Crystal record: La2PtPb3 (Imm2)

This crystal was modelled from La2PdSi3 (Imm2; itself a constructed crystal) by replacing Pd by Pt, then replacing Si by Pb.

Method
Our DFT code relaxed the cell in r2SCAN, with our DFT code's soft PAW datasets, plane waves to 500 eV, Gaussian smearing of 0.1 eV. A copy was also relaxed with the hybrid HSE06 (our DFT code) and PBEsol (our DFT code).

Computing times, on virtual CPUs of a shared AMD EPYC server
Method | k-points | One run
r2SCAN (our DFT code) | 8×8×8 | 2 min on 1 CPU
PBEsol (our DFT code) | 8×8×8 | 76 s on 1 CPU
r2SCAN (our DFT code, second run) | 8×8×8 | 1.8 min on 1 CPU
TM (VASP) | 8×8×8 | not given
HSE06 (our DFT code) | 7×7×7 | 86 s on 8 CPUs
HISS (our DFT code) | 7×7×7 | 86 s on 8 CPUs
One run is the wall time to compute the 6-atom cell from scratch, at fixed geometry with those k-points, plus any analysis of its bands, orbitals and charges, which differs between methods.

The cell's proportions changed by 61% as it relaxed. A machine-learned potential finds that this structure, once disturbed, distorts and gains at least 93 meV per atom. HSE06 tends to make a metal's bands too wide and its moments too large, so a GGA is often nearer to measurement. The density of states is a broadened average over interpolated bands, and can be 20% or more from the value at the Fermi level itself.

Structure
The crystal is orthorhombic (Imm2). Its primitive cell in extended XYZ format, in Å:
6
Lattice="-4.5747 -0.0002 0 -0.0002 3.9059 0 2.2875 -1.9529 -10.1876" pbc="T T T"
Pb -2.287 1.953 -1.425
Pb 0 1.953 -6.852
Pb 0 1.953 -3.431
Pt 0 0 -8.816
La -2.287 1.953 -9.585
La -2.287 0 -5.247

Properties
Property | Method and value
Formation energy (eV/atom) | r2SCAN gives −0.627, HSE06 gives −0.613, PBEsol gives −0.494
Volume per atom (Å³) | r2SCAN gives 30.34, HSE06 gives 30.14, PBEsol gives 29.19
Density of states at E_F (states/eV per atom) | r2SCAN gives 0.56, HSE06 gives 0.45, PBEsol gives 0.59
Highest phonon at Γ (cm⁻¹) | r2SCAN gives 133, PBEsol gives 137

It has no band gap in r2SCAN. It has none in HSE06 or HISS either.

Stability
At 0 K, r2SCAN finds it unstable, with imaginary vibration at the zone centre (down to 34i cm⁻¹).